Relaxed structures from a DFT study of these cases:
- dichlorobis(cyclopentadienyl)hafnium adsorbed on a full inhibitor layer of (dimethylamino)trimethylsilane (bound by SiMe3(NMe2) → SiC5H14N* + ½ H2; 2.0 per nm²) on bare W(110)
- the reaction HfCp2Cl2 → C10H9Cl2Hf* + H* (by C-H scission; HfCp2Cl2 = dichlorobis(cyclopentadienyl)hafnium) at a full inhibitor layer of (dimethylamino)trimethylsilane (bound by SiMe3(NMe2) → SiC5H14N* + ½ H2; 2.0 per nm²) on bare W(110)
- the reaction HfCp2Cl2 → Hf(C5H5)2Cl* + Cl* (HfCp2Cl2 = dichlorobis(cyclopentadienyl)hafnium) at a full inhibitor layer of (dimethylamino)trimethylsilane (bound by SiMe3(NMe2) → SiC5H14N* + ½ H2; 2.0 per nm²) on bare W(110)
- the reaction [C5H14NSi]* + HfCp2Cl2 → Cl* + [C5H14NSi]Hf(C5H5)2Cl* (HfCp2Cl2 = dichlorobis(cyclopentadienyl)hafnium) at a full inhibitor layer of (dimethylamino)trimethylsilane (bound by SiMe3(NMe2) → SiC5H14N* + ½ H2; 2.0 per nm²) on bare W(110)
- dichlorobis(cyclopentadienyl)hafnium adsorbed on a full inhibitor layer of (dimethylamino)trimethylsilane (bound by SiMe3(NMe2) → SiC5H14N* + ½ H2; 2.0 per nm²), less one molecule per cell, on bare W(110)
- the reaction HfCp2Cl2 → Hf(C5H5)2Cl* + Cl* (HfCp2Cl2 = dichlorobis(cyclopentadienyl)hafnium) at a full inhibitor layer of (dimethylamino)trimethylsilane (bound by SiMe3(NMe2) → SiC5H14N* + ½ H2; 2.0 per nm²), less one molecule per cell, on bare W(110)

They can include metastable forms and reference structures, such as a clean host or a free molecule. Learned potentials proposed many of the starting structures, and made any amorphous part.

A slab (C25Cl2H52HfN3Si3W84), relaxed in r2SCAN+rVV10 with the first 42 atoms held:
170
Lattice="12.9382 0 0 -5.9863 11.47 0 0 0 30" pbc="T T F"
W 3.862 0.273 6
W 11.586 0.819 6
W 6.373 1.365 6
W 1.159 1.912 6
W 8.883 2.458 6
W 3.669 3.004 6
W -1.545 3.55 6
W 6.179 4.096 6
W 0.965 4.643 6
W 8.69 5.189 6
W 3.476 5.735 6
W -1.738 6.281 6
W 5.986 6.827 6
W 0.772 7.374 6
W 8.497 7.92 6
W 3.283 8.466 6
W -1.931 9.012 6
W 5.793 9.558 6
W 0.579 10.104 6
W -4.635 10.651 6
W 3.09 11.197 6
W 0 0 8.235
W 7.724 0.546 8.235
W 2.51 1.092 8.235
W 10.235 1.639 8.235
W 5.021 2.185 8.235
W -0.193 2.731 8.235
W 7.531 3.277 8.235
W 2.317 3.823 8.235
W 10.042 4.37 8.235
W 4.828 4.916 8.235
W -0.386 5.462 8.235
W 7.338 6.008 8.235
W 2.124 6.554 8.235
W -3.09 7.101 8.235
W 4.635 7.647 8.235
W -0.579 8.193 8.235
W 7.145 8.739 8.235
W 1.931 9.285 8.235
W -3.283 9.832 8.235
W 4.441 10.378 8.235
W -0.772 10.924 8.235
W 5.805 9.547 10.442
W 3.87 0.27 10.472
W 11.586 0.824 10.471
W 6.37 1.38 10.466
W 1.166 1.917 10.478
W 8.883 2.459 10.49
W 3.666 2.987 10.475
W -1.544 3.549 10.462
W 6.183 4.113 10.476
W 0.956 4.637 10.476
W 8.683 5.184 10.489
W 3.471 5.724 10.465
W -1.744 6.264 10.482
W 5.98 6.828 10.469
W 0.776 7.387 10.477
W 8.488 7.905 10.475
W 3.282 8.471 10.474
W -1.933 9.014 10.465
W 0.584 10.112 10.484
W -4.623 10.668 10.475
W 3.074 11.187 10.472
W 0.029 0.027 12.61
W 10.277 1.651 12.616
W 5.067 2.177 12.609
W 2.287 3.861 12.648
W 4.783 4.919 12.611
W -0.414 5.479 12.626
W 2.116 6.571 12.619
W -3.116 7.088 12.63
W 4.594 7.668 12.599
W -0.594 8.188 12.62
W 7.133 8.768 12.601
W -3.274 9.813 12.612
W 4.434 10.352 12.611
W -0.739 10.916 12.608
W 7.768 0.514 12.676
W 2.53 1.074 12.745
W -0.179 2.71 12.688
W 7.555 3.261 12.67
W 9.99 4.383 12.726
W 7.298 6.059 12.738
W 1.886 9.239 12.798
C 9.424 0.258 14.308
H 4.27 10.905 14.48
C 0.795 3.468 14.578
H 7.902 3.318 14.725
C 8.936 3.805 14.659
H 1.827 3.965 14.663
H 9.973 1.123 14.77
N 2.593 1.189 15.127
H 4.654 1.642 15.067
H 0.198 4.241 15.089
N 7.167 6.097 15.144
H -2.771 7.298 15.136
H 9.538 3.062 15.197
H 5.075 5.788 15.164
N 1.864 9.323 15.163
H 6.51 11.445 15.174
H 6.132 7.931 15.312
H 0.166 8.074 15.335
H 7.896 8.086 15.292
H -0.202 9.807 15.322
H 3.622 3.038 15.39
H 6.032 4.313 15.401
H 2.394 7.288 15.359
H 3.763 8.414 15.433
H -4.062 10.659 15.36
H -2.308 10.873 15.418
C 3.754 1.977 15.602
C 5.975 5.374 15.648
H 6.147 0.577 15.652
Si 1.057 1.988 15.683
Si 8.685 5.296 15.735
C 7.067 7.48 15.664
C 2.727 8.26 15.739
C 0.496 9.057 15.691
Si 2.404 10.988 15.689
C -3.264 11.308 15.724
C -0.271 0.708 15.972
C -2.911 6.575 15.953
H 11.722 1.237 16.124
H -1.947 6.075 16.081
C 6.98 0.535 16.347
H 7.336 1.56 16.496
H 3.92 1.824 16.677
H 5.875 5.497 16.735
H 7.07 7.488 16.765
H 2.646 8.252 16.832
H 0.497 9.046 16.788
H -3.296 11.36 16.822
H -0.047 0.158 16.893
H -3.115 7.156 16.861
H 4.473 10.233 16.922
C 3.554 10.772 17.163
H 6.643 0.141 17.311
C 1.394 2.59 17.443
Cl 0.556 6.018 17.429
H 9.826 0.295 17.523
H 2.091 3.427 17.474
C 8.375 4.697 17.502
H 7.651 3.881 17.559
H 3.397 5.476 17.751
H 0.451 2.942 17.869
H 9.322 4.32 17.902
H 3.047 10.261 17.987
H 1.771 1.788 18.086
H 8.04 5.495 18.172
C 3.352 5.746 18.795
H 3.823 7.917 18.761
H -2.007 6.629 19.251
C 3.571 7.031 19.323
H -0.964 4.168 19.365
Cl 0.982 8.917 19.576
Hf 1.118 6.514 19.697
H 2.733 3.841 19.77
C 2.979 4.888 19.86
C -1.366 6.254 20.035
C -0.808 4.952 20.089
C 3.358 6.974 20.725
C 3.015 5.648 21.058
C -0.892 6.977 21.147
C 0.024 4.88 21.224
H 3.43 7.806 21.408
H -1.111 8.009 21.369
H 0.591 4.017 21.538
C -0.012 6.144 21.874
H 2.801 5.279 22.048
H 0.517 6.414 22.776

A slab (C25Cl2H52HfN3Si3W84), relaxed in r2SCAN+rVV10 with the first 42 atoms held:
170
Lattice="12.9382 0 0 -5.9863 11.47 0 0 0 30" pbc="T T F"
W 3.862 0.273 6
W 11.586 0.819 6
W 6.373 1.365 6
W 1.159 1.912 6
W 8.883 2.458 6
W 3.669 3.004 6
W -1.545 3.55 6
W 6.179 4.096 6
W 0.965 4.643 6
W 8.69 5.189 6
W 3.476 5.735 6
W -1.738 6.281 6
W 5.986 6.827 6
W 0.772 7.374 6
W 8.497 7.92 6
W 3.283 8.466 6
W -1.931 9.012 6
W 5.793 9.558 6
W 0.579 10.104 6
W -4.635 10.651 6
W 3.09 11.197 6
W 0 0 8.235
W 7.724 0.546 8.235
W 2.51 1.092 8.235
W 10.235 1.639 8.235
W 5.021 2.185 8.235
W -0.193 2.731 8.235
W 7.531 3.277 8.235
W 2.317 3.823 8.235
W 10.042 4.37 8.235
W 4.828 4.916 8.235
W -0.386 5.462 8.235
W 7.338 6.008 8.235
W 2.124 6.554 8.235
W -3.09 7.101 8.235
W 4.635 7.647 8.235
W -0.579 8.193 8.235
W 7.145 8.739 8.235
W 1.931 9.285 8.235
W -3.283 9.832 8.235
W 4.441 10.378 8.235
W -0.772 10.924 8.235
W 5.805 9.547 10.444
W 3.867 0.27 10.475
W 11.584 0.822 10.468
W 6.368 1.379 10.465
W 1.168 1.917 10.477
W 8.883 2.458 10.488
W 3.669 2.986 10.47
W -1.541 3.551 10.464
W 6.185 4.115 10.474
W 0.957 4.641 10.473
W 8.686 5.183 10.489
W 3.473 5.726 10.463
W -1.743 6.265 10.481
W 5.982 6.83 10.469
W 0.775 7.385 10.48
W 8.489 7.906 10.477
W 3.283 8.471 10.475
W -1.933 9.015 10.466
W 0.582 10.111 10.487
W -4.623 10.669 10.478
W 3.071 11.185 10.472
W 0.025 0.03 12.609
W 10.269 1.648 12.613
W 5.061 2.177 12.603
W 2.297 3.867 12.628
W 4.791 4.923 12.608
W -0.402 5.463 12.647
W 2.127 6.583 12.619
W -3.107 7.084 12.624
W 4.6 7.67 12.604
W -0.593 8.182 12.62
W 7.134 8.769 12.604
W -3.276 9.82 12.615
W 4.433 10.352 12.615
W -0.748 10.92 12.618
W 7.761 0.511 12.672
W -0.188 2.706 12.67
W 7.555 3.259 12.664
W 9.992 4.379 12.727
W 7.309 6.059 12.743
W 2.513 1.088 12.764
W 1.88 9.239 12.806
C 9.406 0.257 14.304
C 0.737 3.616 14.497
H 4.238 10.894 14.488
C 8.95 3.774 14.65
H 1.803 4.05 14.597
H 7.91 3.297 14.713
H 9.959 1.116 14.769
H 0.185 4.429 15.012
N 7.212 6.08 15.137
H 12.384 0.126 15.242
N 2.504 1.306 15.153
H 4.578 1.696 15.153
H 9.543 3.02 15.186
H 5.118 5.803 15.168
H -2.706 7.236 15.2
N 1.849 9.33 15.174
H 6.195 7.923 15.328
H 7.962 8.059 15.322
H -0.236 9.739 15.322
H 3.583 3.131 15.383
H 6.052 4.307 15.358
H 2.418 7.312 15.383
H 0.203 8.028 15.424
H -4.207 10.799 15.43
H 3.768 8.458 15.461
H -2.451 10.969 15.502
Si 0.961 2.144 15.645
C 3.672 2.076 15.642
C 6.014 5.362 15.633
H 6.042 0.487 15.651
Si 8.713 5.254 15.744
C 7.124 7.457 15.679
C 0.496 9.04 15.725
Si 2.359 11.012 15.679
C 2.732 8.292 15.762
C -3.398 11.436 15.787
C -0.374 0.889 16.008
C -2.853 6.496 15.997
H 11.626 1.434 16.147
H -1.901 5.965 16.094
C 6.908 0.545 16.305
H 7.211 1.596 16.347
H 3.79 1.963 16.728
H 5.925 5.46 16.721
H 7.118 7.446 16.78
H 0.504 9.085 16.822
H 2.546 0.049 16.884
H -3.029 7.042 16.931
H 2.638 8.291 16.853
H 4.439 10.349 16.934
H -0.144 0.385 16.953
H 3.367 5.816 17.141
C 3.491 10.839 17.172
H 6.634 0.222 17.314
H 1.947 3.722 17.338
C 1.264 2.873 17.361
H 9.713 0.374 17.538
H 7.635 3.815 17.522
C 8.36 4.631 17.494
H 0.31 3.25 17.742
H 9.298 4.254 17.916
H 3.012 10.301 17.994
H 1.637 2.132 18.076
C 3.781 5.901 18.134
Cl 0.676 6.368 18.148
H 8.005 5.423 18.162
H 4.298 8.06 18.281
C 4.269 7.079 18.73
H 3.573 3.83 18.933
C 3.872 4.856 19.087
Hf 2.191 6.435 20.006
C 4.679 6.766 20.052
H -0.023 4.203 20.171
C 4.454 5.392 20.263
Cl 2.118 8.811 20.369
H 5.076 7.468 20.77
C 0.502 4.805 20.896
H -0.78 6.619 21.052
H 4.671 4.844 21.167
H 2.306 3.585 21.33
C 0.1 6.08 21.365
C 1.739 4.489 21.491
C 2.109 5.574 22.333
C 1.081 6.541 22.266
H 1.079 7.494 22.769
H 3.001 5.639 22.937

A slab (C25Cl2H52HfN3Si3W84), relaxed in r2SCAN+rVV10 with the first 42 atoms held:
170
Lattice="12.9382 0 0 -5.9863 11.47 0 0 0 30" pbc="T T F"
W 3.862 0.273 6
W 11.586 0.819 6
W 6.373 1.365 6
W 1.159 1.912 6
W 8.883 2.458 6
W 3.669 3.004 6
W -1.545 3.55 6
W 6.179 4.096 6
W 0.965 4.643 6
W 8.69 5.189 6
W 3.476 5.735 6
W -1.738 6.281 6
W 5.986 6.827 6
W 0.772 7.374 6
W 8.497 7.92 6
W 3.283 8.466 6
W -1.931 9.012 6
W 5.793 9.558 6
W 0.579 10.104 6
W -4.635 10.651 6
W 3.09 11.197 6
W 0 0 8.235
W 7.724 0.546 8.235
W 2.51 1.092 8.235
W 10.235 1.639 8.235
W 5.021 2.185 8.235
W -0.193 2.731 8.235
W 7.531 3.277 8.235
W 2.317 3.823 8.235
W 10.042 4.37 8.235
W 4.828 4.916 8.235
W -0.386 5.462 8.235
W 7.338 6.008 8.235
W 2.124 6.554 8.235
W -3.09 7.101 8.235
W 4.635 7.647 8.235
W -0.579 8.193 8.235
W 7.145 8.739 8.235
W 1.931 9.285 8.235
W -3.283 9.832 8.235
W 4.441 10.378 8.235
W -0.772 10.924 8.235
W 3.865 0.27 10.473
W 11.588 0.817 10.475
W 6.366 1.375 10.457
W 1.163 1.899 10.487
W 8.878 2.467 10.476
W 3.662 2.985 10.468
W -1.538 3.564 10.452
W 6.183 4.117 10.473
W 0.955 4.631 10.487
W 8.683 5.188 10.486
W 3.469 5.729 10.473
W -1.751 6.266 10.472
W 5.981 6.833 10.467
W 0.777 7.376 10.496
W 8.486 7.906 10.476
W 3.278 8.466 10.482
W -1.929 9.008 10.462
W 5.814 9.561 10.457
W 0.582 10.104 10.483
W -4.619 10.659 10.473
W 3.072 11.183 10.461
W 10.216 1.655 12.549
W 5.072 2.176 12.593
W 2.303 3.779 12.639
W 4.818 4.912 12.597
W -3.101 7.088 12.62
W 4.601 7.662 12.606
W -0.595 8.201 12.607
W 7.126 8.772 12.609
W -3.295 9.817 12.594
W 4.418 10.358 12.615
W -0.743 10.916 12.613
W 0.002 0.029 12.718
W 7.746 0.506 12.657
W -0.212 2.683 12.662
W 7.56 3.264 12.66
W 10.007 4.378 12.727
W -0.426 5.401 12.657
W 7.308 6.05 12.742
W 2.151 6.584 12.655
W 2.56 1.09 12.764
W 1.875 9.219 12.826
C 9.397 0.307 14.269
H 4.253 10.972 14.472
C -0.229 1.315 14.622
Cl 1.341 5.267 14.637
H 9.911 1.197 14.711
H -0.221 2.452 14.708
H 7.952 3.267 14.717
C 8.977 3.772 14.653
H 11.756 1.057 15.102
H 5.082 5.638 15.118
N 7.164 6.005 15.123
H -2.883 7.331 15.1
N 2.722 0.948 15.197
H 4.452 2.164 15.237
H 9.59 3.039 15.192
N 1.966 9.398 15.232
H -1.518 11.25 15.161
H 6.084 7.805 15.347
H 7.843 7.992 15.299
H -3.009 10.303 15.271
H 6.079 4.184 15.352
H -0.136 9.625 15.434
H 6.178 0.838 15.494
H 2.949 3.039 15.513
H 2.76 7.457 15.493
H 3.974 8.74 15.469
C 5.991 5.24 15.606
H 0.453 7.962 15.56
C -2.512 11.216 15.613
C 3.474 2.11 15.73
Si 8.7 5.252 15.734
C 7.033 7.369 15.676
Si 2.377 11.115 15.687
C 2.975 8.475 15.821
C 0.664 9.001 15.83
H 7.59 9.913 15.751
Si 1.039 0.866 15.88
H -1.942 6.109 15.934
C -2.929 6.576 15.9
C 6.918 0.659 16.269
H 7.322 1.631 16.569
C -5.311 10.641 16.56
H 5.871 5.352 16.69
H -2.397 11.176 16.707
H 3.636 2.014 16.813
H -3.091 7.115 16.841
H 7.058 7.36 16.776
H 2.934 8.522 16.915
H 0.702 9.082 16.926
H 3.251 5.272 16.997
H 4.477 10.58 16.954
H 6.639 10.676 17.026
H 1.152 3.08 17.069
H 6.452 0.207 17.15
C 3.54 11.099 17.162
C 0.923 2.046 17.335
H -0.156 5.146 17.276
H -4.598 10.307 17.316
H 9.768 0.67 17.404
C 8.414 4.676 17.504
H 7.717 3.838 17.577
H -0.108 2.017 17.701
H 9.374 4.345 17.915
C 3.404 5.431 18.055
H 4.446 7.405 18.141
H -0.916 7.597 18.055
H 3.092 10.65 18.051
H 1.573 1.746 18.162
H 8.05 5.475 18.156
C -0.231 5.492 18.297
C 4.08 6.529 18.656
C -0.666 6.776 18.712
H 2.586 3.573 18.976
C 3.069 4.526 19.104
Hf 1.705 6.505 19.423
H 0.346 3.704 19.494
C 0.033 4.734 19.469
Cl 1.892 8.879 19.741
C 4.117 6.329 20.047
C -0.646 6.823 20.118
C 3.47 5.101 20.343
C -0.182 5.567 20.606
H -0.869 7.69 20.72
H 4.508 7.028 20.771
H 3.38 4.647 21.318
H -0.123 5.266 21.64

A slab (C25Cl2H52HfN3Si3W84), relaxed in r2SCAN+rVV10 with the first 42 atoms held:
170
Lattice="12.9382 0 0 -5.9863 11.47 0 0 0 30" pbc="T T F"
W 3.862 0.273 6
W 11.586 0.819 6
W 6.373 1.365 6
W 1.159 1.912 6
W 8.883 2.458 6
W 3.669 3.004 6
W -1.545 3.55 6
W 6.179 4.096 6
W 0.965 4.643 6
W 8.69 5.189 6
W 3.476 5.735 6
W -1.738 6.281 6
W 5.986 6.827 6
W 0.772 7.374 6
W 8.497 7.92 6
W 3.283 8.466 6
W -1.931 9.012 6
W 5.793 9.558 6
W 0.579 10.104 6
W -4.635 10.651 6
W 3.09 11.197 6
W 0 0 8.235
W 7.724 0.546 8.235
W 2.51 1.092 8.235
W 10.235 1.639 8.235
W 5.021 2.185 8.235
W -0.193 2.731 8.235
W 7.531 3.277 8.235
W 2.317 3.823 8.235
W 10.042 4.37 8.235
W 4.828 4.916 8.235
W -0.386 5.462 8.235
W 7.338 6.008 8.235
W 2.124 6.554 8.235
W -3.09 7.101 8.235
W 4.635 7.647 8.235
W -0.579 8.193 8.235
W 7.145 8.739 8.235
W 1.931 9.285 8.235
W -3.283 9.832 8.235
W 4.441 10.378 8.235
W -0.772 10.924 8.235
W 3.865 0.269 10.473
W 11.589 0.817 10.475
W 6.366 1.375 10.457
W 1.163 1.899 10.487
W 8.878 2.467 10.476
W 3.661 2.984 10.468
W -1.538 3.564 10.452
W 6.183 4.117 10.474
W 0.956 4.631 10.486
W 8.684 5.188 10.486
W 3.469 5.728 10.473
W -1.751 6.266 10.471
W 5.981 6.833 10.467
W 0.777 7.376 10.496
W 8.486 7.905 10.477
W 3.278 8.466 10.483
W -1.929 9.008 10.463
W 5.814 9.562 10.457
W 0.582 10.104 10.483
W -4.619 10.659 10.473
W 3.072 11.183 10.461
W 10.216 1.654 12.55
W 5.072 2.175 12.593
W 2.304 3.779 12.639
W 4.82 4.911 12.598
W -3.102 7.087 12.619
W 4.602 7.661 12.606
W -0.595 8.201 12.607
W 7.126 8.772 12.608
W -3.295 9.816 12.595
W 4.419 10.357 12.615
W -0.744 10.916 12.613
W 0.001 0.03 12.717
W 7.747 0.505 12.656
W -0.212 2.683 12.661
W 7.56 3.263 12.66
W 10.007 4.378 12.727
W -0.426 5.4 12.657
W 7.308 6.05 12.744
W 2.152 6.583 12.654
W 2.56 1.09 12.765
W 1.875 9.219 12.825
C 9.396 0.305 14.271
H 4.25 10.969 14.475
C -0.231 1.323 14.623
Cl 1.339 5.265 14.636
H 9.908 1.195 14.714
H -0.2 2.459 14.711
H 7.957 3.259 14.717
C 8.98 3.767 14.652
H 11.751 1.08 15.104
H 5.086 5.643 15.123
N 7.169 6.001 15.125
H -2.879 7.325 15.106
N 2.714 0.942 15.197
H 4.439 2.164 15.241
H 9.596 3.036 15.191
N 1.965 9.397 15.231
H -1.521 11.25 15.166
H 6.076 4.183 15.345
H 7.852 7.986 15.308
H -3.01 10.297 15.267
H 6.093 7.804 15.352
H -0.138 9.619 15.433
H 6.181 0.851 15.482
H 2.933 3.033 15.517
H 2.763 7.458 15.492
H 3.974 8.744 15.466
C 5.994 5.239 15.606
H 0.454 7.957 15.559
C -2.518 11.21 15.613
C 3.461 2.106 15.733
Si 8.704 5.247 15.734
C 7.039 7.364 15.681
H 7.531 9.915 15.716
Si 2.372 11.115 15.687
C 2.976 8.477 15.82
C 0.664 8.997 15.829
Si 1.032 0.854 15.879
H -1.937 6.102 15.936
C -2.924 6.57 15.905
C 6.91 0.659 16.263
C -5.329 10.624 16.539
H 7.317 1.626 16.578
H 5.877 5.345 16.691
H -2.408 11.168 16.708
H 3.623 2.008 16.816
H -3.085 7.105 16.847
H 7.062 7.351 16.782
H 2.935 8.524 16.913
H 0.702 9.077 16.925
H 3.24 5.29 16.967
H 4.467 10.582 16.964
H 6.636 10.67 17.036
H 6.433 0.202 17.134
H 1.14 3.055 17.09
C 3.529 11.102 17.166
C 0.917 2.017 17.347
H -0.148 5.136 17.283
H -4.602 10.258 17.266
H 9.756 0.673 17.406
C 8.417 4.667 17.503
H 7.718 3.831 17.575
H -0.113 1.981 17.717
H 9.376 4.334 17.914
C 3.402 5.435 18.026
H 4.444 7.409 18.129
H -0.909 7.583 18.07
H 3.077 10.655 18.055
H 1.571 1.712 18.169
H 8.055 5.465 18.157
C -0.221 5.479 18.305
C 4.084 6.526 18.636
C -0.656 6.762 18.724
H 2.595 3.564 18.929
C 3.079 4.516 19.065
Hf 1.718 6.491 19.426
H 0.364 3.689 19.496
C 0.048 4.719 19.475
Cl 1.907 8.864 19.757
C 4.136 6.306 20.023
C -0.631 6.806 20.131
C 3.493 5.074 20.309
C -0.165 5.549 20.613
H -0.854 7.671 20.736
H 4.535 6.995 20.753
H 3.412 4.606 21.278
H -0.1 5.246 21.647

A slab (C25Cl2H52HfN3Si3W84, net moment 1 μB), relaxed in r2SCAN+rVV10 with the first 42 atoms held:
170
Lattice="12.9382 0 0 -5.9863 11.47 0 0 0 30" pbc="T T F"
W 3.862 0.273 6
W 11.586 0.819 6
W 6.373 1.365 6
W 1.159 1.912 6
W 8.883 2.458 6
W 3.669 3.004 6
W -1.545 3.55 6
W 6.179 4.096 6
W 0.965 4.643 6
W 8.69 5.189 6
W 3.476 5.735 6
W -1.738 6.281 6
W 5.986 6.827 6
W 0.772 7.374 6
W 8.497 7.92 6
W 3.283 8.466 6
W -1.931 9.012 6
W 5.793 9.558 6
W 0.579 10.104 6
W -4.635 10.651 6
W 3.09 11.197 6
W 0 0 8.235
W 7.724 0.546 8.235
W 2.51 1.092 8.235
W 10.235 1.639 8.235
W 5.021 2.185 8.235
W -0.193 2.731 8.235
W 7.531 3.277 8.235
W 2.317 3.823 8.235
W 10.042 4.37 8.235
W 4.828 4.916 8.235
W -0.386 5.462 8.235
W 7.338 6.008 8.235
W 2.124 6.554 8.235
W -3.09 7.101 8.235
W 4.635 7.647 8.235
W -0.579 8.193 8.235
W 7.145 8.739 8.235
W 1.931 9.285 8.235
W -3.283 9.832 8.235
W 4.441 10.378 8.235
W -0.772 10.924 8.235
W 3.865 0.269 10.473
W 11.589 0.817 10.475
W 6.366 1.375 10.457
W 1.163 1.899 10.487
W 8.878 2.467 10.476
W 3.662 2.985 10.467
W -1.538 3.563 10.452
W 6.183 4.116 10.473
W 0.956 4.631 10.487
W 8.683 5.188 10.486
W 3.469 5.729 10.473
W -1.751 6.266 10.471
W 5.981 6.833 10.467
W 0.777 7.376 10.495
W 8.486 7.906 10.476
W 3.278 8.466 10.483
W -1.929 9.008 10.462
W 5.814 9.562 10.457
W 0.583 10.104 10.483
W -4.619 10.659 10.473
W 3.072 11.183 10.462
W 10.217 1.655 12.548
W 5.072 2.175 12.593
W 2.303 3.779 12.639
W 4.819 4.912 12.598
W -3.102 7.087 12.619
W 4.602 7.662 12.606
W -0.595 8.201 12.607
W 7.126 8.772 12.609
W -3.295 9.817 12.594
W 4.419 10.358 12.615
W -0.743 10.915 12.613
W 0.003 0.029 12.719
W 7.746 0.506 12.657
W -0.212 2.684 12.662
W 7.56 3.263 12.66
W 10.007 4.377 12.728
W -0.426 5.4 12.657
W 7.307 6.05 12.743
W 2.152 6.584 12.655
W 2.56 1.09 12.763
W 1.875 9.219 12.826
C 9.397 0.308 14.27
H 4.252 10.971 14.473
C -0.229 1.315 14.624
Cl 1.342 5.266 14.639
H 9.912 1.198 14.71
H -0.223 2.453 14.708
H 7.954 3.266 14.717
C 8.978 3.773 14.654
H 11.756 1.058 15.104
H 5.084 5.649 15.124
N 7.166 6.007 15.125
H -2.881 7.333 15.105
N 2.722 0.948 15.198
H 4.453 2.162 15.236
H 9.593 3.041 15.193
N 1.965 9.402 15.235
H -1.518 11.25 15.161
H 6.088 7.809 15.348
H 7.847 7.994 15.298
H -3.009 10.303 15.272
H 6.075 4.19 15.35
H -0.136 9.628 15.438
H 6.178 0.845 15.494
H 2.951 3.039 15.509
H 2.757 7.461 15.5
H 3.972 8.742 15.47
C 5.992 5.246 15.609
H 0.452 7.966 15.565
C -2.513 11.215 15.613
C 3.475 2.11 15.729
Si 8.702 5.254 15.733
C 7.037 7.372 15.676
Si 2.376 11.119 15.687
C 2.973 8.48 15.825
C 0.664 9.006 15.834
H 7.579 9.916 15.754
Si 1.04 0.867 15.88
H -1.94 6.111 15.937
C -2.927 6.578 15.904
C 6.917 0.664 16.269
H 7.323 1.636 16.568
C -5.312 10.643 16.563
H 5.876 5.355 16.693
H -2.397 11.176 16.708
H 3.637 2.016 16.812
H -3.091 7.115 16.846
H 7.063 7.364 16.777
H 2.934 8.532 16.919
H 0.703 9.088 16.93
H 3.23 5.283 16.992
H 4.473 10.583 16.959
H 6.641 10.683 17.037
H 6.451 0.214 17.15
H 1.155 3.081 17.067
C 3.536 11.103 17.165
C 0.925 2.048 17.336
H -0.131 5.151 17.284
H -4.595 10.305 17.314
H 9.764 0.674 17.406
C 8.416 4.678 17.505
H 7.719 3.84 17.579
H -0.106 2.02 17.702
H 9.376 4.347 17.916
C 3.406 5.431 18.047
H 4.437 7.41 18.127
H -0.903 7.601 18.051
H 3.087 10.656 18.055
H 1.575 1.747 18.163
H 8.053 5.477 18.157
C -0.226 5.496 18.303
C 4.076 6.533 18.644
C -0.658 6.782 18.711
H 2.597 3.572 18.965
C 3.084 4.524 19.092
Hf 1.709 6.518 19.443
H 0.339 3.709 19.506
C 0.024 4.738 19.477
Cl 1.9 8.882 19.801
C 4.13 6.325 20.035
C -0.657 6.826 20.119
C 3.498 5.09 20.327
C -0.211 5.568 20.607
H -0.888 7.69 20.722
H 4.527 7.02 20.76
H 3.408 4.635 21.301
H -0.146 5.272 21.642
